Relaxed structures from a DFT study of Sc on W's site at the 1/2⟨111⟩ edge dislocation in W (Im-3m)

They can include metastable forms and reference structures, such as a clean host or a free molecule. Learned potentials proposed many of the starting structures, and made any amorphous part.

The defect in the dipole's cell (ScW608), relaxed in PBEsol with the first 431 atoms held:
609
Lattice="39.8148 0 0 0.4843 31.2347 -2.5757 0 0 7.7272" pbc="T T T"
W 19.298 15.622 -1.289
W 0.711 15.689 -1.291
W 3.355 15.82 -1.294
W 16.659 15.759 -1.286
W 6.01 15.929 -1.294
W 14.012 15.882 -1.284
W 8.679 15.984 -1.291
W 11.351 15.967 -1.287
W 0.592 20.234 -1.29
W 3.272 20.339 -1.292
W 16.762 20.297 -1.286
W 5.967 20.417 -1.292
W 11.377 20.444 -1.288
W 14.076 20.389 -1.286
W 8.672 20.455 -1.29
W 0.388 24.712 -1.285
W 3.152 24.807 -1.289
W 16.925 24.777 -1.291
W 5.909 24.88 -1.291
W 8.663 24.918 -1.29
W 11.415 24.911 -1.289
W 14.168 24.861 -1.289
W 40.011 29.091 -1.287
W 3.028 29.21 -1.289
W 17.08 29.177 -1.29
W 5.849 29.31 -1.29
W 14.257 29.289 -1.29
W 8.653 29.368 -1.291
W 11.45 29.361 -1.29
W 5.374 9.097 -0.057
W 7.901 9.272 -0.063
W 0.574 0.068 -0.001
W 17.627 0.074 -0.002
W 3.426 0.197 -0.001
W 14.772 0.211 -0.003
W 6.273 0.311 -0.003
W 11.928 0.324 0
W 9.102 0.365 -0.002
W 26.237 4.12 -0.001
W 29.012 4.095 0
W 31.789 4.123 0.001
W 23.455 4.192 0
W 34.573 4.195 0
W 20.657 4.295 0.002
W 37.372 4.295 -0.003
W 0.37 4.408 -0.006
W 17.84 4.415 0.005
W 3.21 4.536 -0.01
W 14.991 4.553 0.006
W 6.105 4.687 -0.01
W 12.079 4.715 -0.001
W 9.093 4.819 0
W 23.569 8.638 -0.002
W 26.292 8.576 -0.002
W 29.019 8.553 -0.001
W 31.748 8.574 0.001
W 34.474 8.634 0.002
W 20.855 8.729 0.001
W 37.193 8.722 -0.002
W 18.154 8.838 0.008
W 39.901 8.827 -0.008
W 2.76 8.949 -0.023
W 15.489 8.968 0.026
W 10.375 9.293 0.041
W 29.024 13.022 -0.001
W 31.713 13.048 0.002
W 23.664 13.137 -0.005
W 26.338 13.055 -0.004
W 34.39 13.124 0.003
W 37.052 13.234 0.002
W 21.007 13.252 -0.003
W 18.364 13.384 -0.001
W 39.701 13.363 0
W 2.523 13.502 -0.004
W 15.731 13.528 0.002
W 5.157 13.643 -0.005
W 7.801 13.742 -0.004
W 13.098 13.666 0.002
W 10.452 13.753 0
W 18.472 17.949 0.001
W 39.592 17.923 -0.003
W 2.43 18.047 -0.005
W 5.097 18.148 -0.005
W 15.82 18.071 0.002
W 7.779 18.21 -0.003
W 10.468 18.217 0
W 13.151 18.166 0.002
W 39.41 22.452 0.003
W 2.308 22.552 -0.002
W 5.031 22.632 -0.004
W 15.933 22.578 -0.001
W 7.758 22.681 -0.003
W 10.486 22.687 -0.001
W 13.212 22.651 0
W 39.164 26.873 0.003
W 2.158 26.983 0
W 16.072 27.02 -0.002
W 4.952 27.076 -0.002
W 7.733 27.134 -0.003
W 10.508 27.145 -0.002
W 13.285 27.104 -0.001
W 38.972 31.217 -0.001
W 12.895 9.13 0.063
W 7.845 6.914 1.249
W 36.509 2.071 1.286
W 19.623 2.152 1.289
W 39.346 2.193 1.285
W 2.385 2.325 1.284
W 16.77 2.29 1.288
W 13.895 2.44 1.286
W 5.261 2.468 1.286
W 8.141 2.579 1.282
W 11.014 2.568 1.288
W 28.098 6.325 1.287
W 30.85 6.332 1.288
W 22.591 6.436 1.289
W 25.346 6.362 1.287
W 33.605 6.383 1.288
W 19.829 6.534 1.292
W 36.365 6.465 1.286
W 17.058 6.646 1.3
W 39.13 6.564 1.281
W 2.091 6.674 1.271
W 4.908 6.789 1.259
W 14.248 6.765 1.31
W 11.331 6.902 1.325
W 25.418 10.831 1.284
W 28.12 10.79 1.286
W 30.826 10.796 1.288
W 33.528 10.847 1.29
W 22.728 10.913 1.284
W 36.219 10.936 1.29
W 20.054 11.022 1.287
W 38.894 11.047 1.287
W 17.401 11.149 1.293
W 1.731 11.175 1.279
W 4.355 11.326 1.27
W 14.775 11.3 1.302
W 6.958 11.479 1.267
W 9.565 11.543 1.288
W 12.173 11.461 1.306
W 36.124 15.464 1.291
W 20.178 15.576 1.285
W 38.766 15.598 1.287
W 1.592 15.734 1.284
W 17.539 15.714 1.289
W 14.896 15.844 1.292
W 4.239 15.86 1.281
W 12.24 15.945 1.29
W 6.899 15.955 1.283
W 9.57 15.986 1.287
W 1.483 20.271 1.284
W 17.653 20.261 1.288
W 4.169 20.369 1.283
W 6.868 20.435 1.285
W 12.278 20.431 1.289
W 14.973 20.361 1.29
W 9.574 20.457 1.287
W 1.309 24.746 1.289
W 4.072 24.835 1.286
W 15.086 24.836 1.286
W 6.828 24.898 1.285
W 9.58 24.921 1.286
W 12.332 24.899 1.287
W 1.141 29.131 1.288
W 18.025 29.135 1.285
W 3.97 29.246 1.286
W 6.786 29.336 1.285
W 12.383 29.343 1.285
W 15.196 29.255 1.286
W 9.586 29.374 1.285
W 3.644 8.994 2.544
W 6.228 9.16 2.504
W 8.746 9.3 2.54
W 18.579 0.028 2.575
W 1.525 0.112 2.575
W 4.377 0.238 2.574
W 15.724 0.166 2.573
W 7.218 0.338 2.571
W 12.874 0.291 2.574
W 10.042 0.362 2.574
W 27.163 4.106 2.575
W 29.937 4.099 2.576
W 32.716 4.143 2.576
W 24.384 4.164 2.575
W 35.505 4.226 2.575
W 21.591 4.258 2.577
W 38.308 4.331 2.572
W 1.313 4.449 2.568
W 18.781 4.373 2.579
W 15.946 4.505 2.583
W 4.167 4.583 2.566
W 7.089 4.737 2.574
W 13.058 4.661 2.581
W 10.076 4.81 2.566
W 24.476 8.614 2.573
W 27.2 8.563 2.574
W 29.928 8.555 2.576
W 32.656 8.59 2.577
W 21.758 8.696 2.575
W 35.381 8.661 2.577
W 19.052 8.8 2.581
W 38.098 8.755 2.572
W 0.982 8.865 2.564
W 16.375 8.921 2.593
W 13.754 9.07 2.625
W 11.222 9.255 2.642
W 27.232 13.038 2.573
W 29.921 13.024 2.576
W 24.554 13.105 2.571
W 32.607 13.068 2.578
W 21.891 13.211 2.572
W 35.28 13.158 2.579
W 19.244 13.339 2.574
W 37.936 13.276 2.577
W 0.766 13.408 2.574
W 16.608 13.479 2.577
W 3.401 13.55 2.571
W 13.976 13.623 2.578
W 6.037 13.683 2.571
W 11.336 13.732 2.577
W 8.685 13.758 2.573
W 37.831 17.834 2.575
W 19.353 17.905 2.576
W 0.66 17.966 2.572
W 16.705 18.033 2.577
W 3.317 18.084 2.57
W 14.043 18.138 2.578
W 5.99 18.174 2.571
W 8.675 18.219 2.573
W 11.364 18.205 2.576
W 0.498 22.487 2.577
W 16.838 22.548 2.574
W 3.215 22.581 2.572
W 14.12 22.63 2.576
W 5.939 22.653 2.572
W 8.667 22.688 2.573
W 11.395 22.68 2.575
W 40.102 26.911 2.577
W 3.09 27.016 2.574
W 17.005 26.986 2.572
W 5.88 27.1 2.573
W 8.658 27.144 2.573
W 11.433 27.137 2.574
W 14.212 27.08 2.574
W 37.07 31.13 2.574
W 20.015 31.216 2.575
W 3.022 6.712 3.841
W 5.87 6.835 3.829
W 5.223 11.382 3.842
W 7.826 11.514 3.846
W 34.625 1.996 3.863
W 20.57 2.109 3.864
W 37.454 2.111 3.861
W 0.48 2.236 3.86
W 17.724 2.243 3.864
W 3.342 2.372 3.86
W 14.856 2.39 3.862
W 6.223 2.512 3.862
W 11.973 2.532 3.86
W 9.099 2.584 3.859
W 26.263 6.345 3.862
W 29.015 6.322 3.863
W 31.768 6.345 3.864
W 23.51 6.408 3.863
W 34.524 6.407 3.863
W 20.75 6.499 3.866
W 37.286 6.497 3.86
W 0.238 6.599 3.854
W 17.984 6.607 3.872
W 15.193 6.724 3.884
W 8.96 6.919 3.85
W 12.319 6.864 3.899
W 26.318 10.813 3.861
W 29.022 10.786 3.862
W 31.728 10.808 3.864
W 23.624 10.882 3.859
W 34.427 10.874 3.866
W 20.943 10.983 3.861
W 37.113 10.971 3.865
W 18.283 11.105 3.866
W 39.78 11.088 3.86
W 2.609 11.222 3.852
W 15.648 11.246 3.874
W 13.041 11.413 3.883
W 10.437 11.53 3.874
W 21.058 15.53 3.86
W 37.005 15.508 3.865
W 39.646 15.643 3.862
W 18.419 15.668 3.863
W 2.473 15.778 3.858
W 15.778 15.802 3.867
W 5.124 15.897 3.857
W 13.127 15.916 3.867
W 7.788 15.974 3.86
W 10.46 15.981 3.864
W 39.518 20.195 3.863
W 2.377 20.306 3.859
W 15.868 20.331 3.865
W 5.068 20.395 3.859
W 7.77 20.447 3.861
W 13.178 20.412 3.865
W 10.476 20.453 3.863
W 2.231 24.778 3.863
W 16.005 24.808 3.861
W 4.99 24.859 3.861
W 7.746 24.911 3.861
W 10.498 24.919 3.862
W 13.25 24.882 3.862
W 39.063 29.049 3.864
W 2.086 29.171 3.863
W 16.137 29.217 3.861
W 4.91 29.28 3.861
W 13.319 29.319 3.861
W 7.72 29.356 3.861
W 10.518 29.371 3.861
W 16.676 0.12 5.149
W 5.325 0.277 5.149
W 13.822 0.253 5.149
W 8.161 0.356 5.148
W 36.438 4.259 5.149
W 39.246 4.369 5.146
W 2.259 4.491 5.142
W 5.133 4.634 5.141
W 11.078 4.768 5.137
W 25.384 8.593 5.149
W 39.001 8.79 5.146
W 1.873 8.905 5.135
W 4.513 9.043 5.108
W 7.064 9.223 5.073
W 28.128 13.027 5.149
W 25.445 13.078 5.147
W 22.777 13.173 5.147
W 20.125 13.295 5.148
W 1.645 13.455 5.149
W 4.278 13.598 5.146
W 6.918 13.717 5.147
W 38.711 17.879 5.149
W 1.544 18.008 5.147
W 4.206 18.118 5.146
W 6.884 18.195 5.147
W 17.742 22.515 5.148
W 4.122 22.608 5.147
W 6.848 22.669 5.148
W 6.806 27.119 5.148
W 9.583 27.148 5.149
W 15.141 27.052 5.149
W 39.438 0.025 5.15
W 2.475 0.155 5.151
W 10.984 0.347 5.151
W 25.311 4.14 5.151
W 28.088 4.098 5.151
W 30.863 4.108 5.152
W 22.524 4.224 5.152
W 33.644 4.167 5.151
W 19.72 4.334 5.154
W 16.896 4.459 5.158
W 14.028 4.606 5.156
W 8.095 4.783 5.159
W 28.11 8.556 5.15
W 30.838 8.562 5.152
W 33.565 8.611 5.153
W 22.663 8.666 5.15
W 36.287 8.69 5.151
W 19.952 8.763 5.154
W 17.263 8.878 5.163
W 14.616 9.017 5.187
W 12.057 9.2 5.225
W 9.556 9.3 5.156
W 30.817 13.033 5.152
W 33.499 13.094 5.154
W 36.167 13.195 5.154
W 38.819 13.319 5.152
W 17.486 13.431 5.151
W 14.854 13.577 5.154
W 12.218 13.703 5.154
W 9.568 13.762 5.15
W 17.589 17.992 5.153
W 14.932 18.106 5.154
W 9.572 18.221 5.15
W 12.259 18.189 5.153
W 1.403 22.52 5.151
W 15.027 22.606 5.151
W 9.577 22.69 5.15
W 12.304 22.668 5.151
W 1.223 26.947 5.152
W 4.022 27.047 5.15
W 12.358 27.123 5.15
W 38.021 31.173 5.15
W 35.567 2.032 6.438
W 21.515 2.067 6.44
W 18.675 2.197 6.44
W 38.399 2.151 6.436
W 1.431 2.28 6.436
W 15.814 2.339 6.439
W 4.301 2.42 6.437
W 12.933 2.49 6.436
W 7.182 2.55 6.436
W 10.057 2.582 6.439
W 27.181 6.332 6.438
W 29.933 6.325 6.439
W 24.428 6.383 6.439
W 32.686 6.362 6.44
W 35.444 6.435 6.438
W 21.671 6.467 6.441
W 38.208 6.53 6.435
W 1.163 6.636 6.426
W 18.907 6.569 6.446
W 3.961 6.749 6.413
W 6.849 6.882 6.393
W 27.219 10.799 6.437
W 29.924 10.788 6.439
W 32.629 10.825 6.441
W 21.835 10.947 6.436
W 24.52 10.855 6.435
W 35.324 10.903 6.442
W 38.005 11.008 6.439
W 0.849 11.131 6.433
W 19.167 11.063 6.44
W 16.523 11.196 6.447
W 3.483 11.273 6.424
W 6.089 11.435 6.417
W 8.694 11.537 6.429
W 35.241 15.422 6.443
W 21.938 15.485 6.435
W 37.886 15.553 6.44
W 16.128 6.685 6.456
W 13.293 6.811 6.466
W 10.273 6.922 6.451
W 13.906 11.357 6.457
W 11.304 11.501 6.455
W 27.273 19.714 -1.304
W 29.899 19.692 -1.276
W 32.497 19.821 -1.267
W 24.677 19.876 -1.31
W 22.066 20.043 -1.299
W 35.107 19.975 -1.276
W 37.744 20.111 -1.284
W 19.426 20.18 -1.29
Sc 28.52 24.279 -1.287
W 25.281 24.422 -1.321
W 34.652 24.497 -1.262
W 22.468 24.558 -1.307
W 37.439 24.605 -1.277
W 19.686 24.675 -1.296
W 28.55 28.663 -1.287
W 31.437 28.71 -1.277
W 25.662 28.75 -1.296
W 34.311 28.836 -1.283
W 22.784 28.902 -1.291
W 19.921 29.047 -1.291
W 37.171 28.966 -1.285
W 31.819 24.379 -1.245
W 26.514 22.027 -0.068
W 26.374 17.528 -0.003
W 29.026 17.471 0
W 31.679 17.527 0.003
W 34.316 17.649 0.004
W 23.737 17.66 -0.006
W 21.107 17.81 -0.002
W 36.95 17.789 0.001
W 28.999 21.874 0.026
W 23.963 22.218 -0.036
W 34.067 22.205 0.037
W 36.719 22.337 0.013
W 21.326 22.364 -0.014
W 18.642 22.481 -0.004
W 27.515 26.512 0.035
W 30.552 26.471 0.006
W 24.567 26.632 -0.011
W 33.498 26.63 0.016
W 21.7 26.784 -0.009
W 36.348 26.755 0.01
W 18.875 26.911 -0.004
W 27.614 30.89 -0.002
W 30.439 30.889 0.003
W 24.778 30.985 0.001
W 33.278 30.975 0
W 21.921 31.122 0
W 36.125 31.092 -0.001
W 31.495 22.052 0.067
W 26.272 24.379 1.248
W 25.277 1.923 1.288
W 28.077 1.871 1.288
W 30.876 1.89 1.289
W 22.46 2.025 1.288
W 33.685 1.965 1.289
W 25.467 15.322 1.282
W 28.136 15.257 1.285
W 30.809 15.268 1.291
W 33.473 15.348 1.292
W 22.816 15.438 1.282
W 28.151 19.692 1.281
W 30.768 19.726 1.306
W 25.544 19.817 1.266
W 33.364 19.874 1.306
W 22.939 19.991 1.274
W 35.984 20.022 1.297
W 20.309 20.137 1.283
W 38.629 20.154 1.289
W 32.768 24.423 1.324
W 23.397 24.516 1.27
W 35.588 24.531 1.307
W 20.61 24.637 1.276
W 38.361 24.641 1.296
W 17.845 24.745 1.284
W 26.631 28.694 1.282
W 29.517 28.659 1.299
W 32.391 28.747 1.293
W 23.742 28.851 1.284
W 35.269 28.881 1.292
W 20.872 29.001 1.285
W 38.119 29.008 1.29
W 29.819 24.29 1.382
W 27.351 21.962 2.503
W 24.826 22.164 2.527
W 27.257 17.498 2.574
W 29.911 17.479 2.576
W 24.613 17.61 2.57
W 32.56 17.563 2.58
W 35.194 17.697 2.579
W 21.985 17.762 2.572
W 29.83 21.931 2.636
W 32.347 22.104 2.634
W 22.212 22.319 2.557
W 34.947 22.252 2.6
W 19.541 22.444 2.569
W 37.612 22.375 2.585
W 28.545 26.408 2.577
W 31.561 26.531 2.584
W 25.532 26.576 2.571
W 22.649 26.738 2.566
W 34.452 26.673 2.589
W 37.291 26.795 2.583
W 19.814 26.87 2.57
W 28.556 30.874 2.576
W 31.385 30.916 2.577
W 25.722 30.952 2.575
W 34.225 31.011 2.576
W 22.873 31.075 2.576
W 26.404 19.761 3.842
W 23.81 19.937 3.846
W 27.254 24.308 3.776
W 24.34 24.475 3.836
W 26.213 1.899 3.864
W 29.008 1.871 3.864
W 31.81 1.909 3.865
W 23.399 1.989 3.863
W 26.355 15.293 3.859
W 29.027 15.252 3.863
W 31.699 15.289 3.867
W 23.698 15.396 3.857
W 34.358 15.384 3.868
W 29.021 19.686 3.867
W 31.631 19.769 3.885
W 34.234 19.925 3.878
W 21.188 20.092 3.856
W 36.862 20.068 3.87
W 18.54 20.222 3.863
W 30.816 24.347 3.913
W 33.717 24.459 3.889
W 21.534 24.596 3.85
W 36.514 24.568 3.879
W 18.766 24.711 3.857
W 39.283 24.676 3.868
W 27.583 28.672 3.855
W 30.469 28.665 3.873
W 24.707 28.797 3.859
W 33.354 28.792 3.869
W 36.22 28.923 3.868
W 21.825 28.954 3.86
W 18.973 29.091 3.861
W 28.141 17.478 5.149
W 25.491 17.565 5.146
W 22.86 17.71 5.147
W 28.188 21.88 5.104
W 25.687 22.109 5.09
W 23.098 22.269 5.122
W 20.436 22.405 5.142
W 26.538 26.503 5.148
W 29.572 26.493 5.12
W 23.601 26.691 5.139
W 20.756 26.828 5.144
W 17.939 26.949 5.148
W 26.671 30.914 5.149
W 30.795 17.499 5.152
W 33.438 17.605 5.155
W 36.072 17.742 5.153
W 20.229 17.858 5.151
W 30.666 21.987 5.218
W 33.207 22.155 5.197
W 35.83 22.295 5.17
W 38.51 22.413 5.158
W 32.53 26.578 5.167
W 35.403 26.714 5.164
W 38.23 26.834 5.157
W 29.497 30.878 5.154
W 32.327 30.938 5.152
W 23.824 31.03 5.152
W 35.175 31.052 5.151
W 20.969 31.169 5.152
W 27.147 1.882 6.44
W 29.942 1.877 6.44
W 32.749 1.937 6.441
W 24.341 1.952 6.439
W 27.245 15.271 6.436
W 29.919 15.256 6.441
W 32.587 15.316 6.444
W 24.582 15.357 6.433
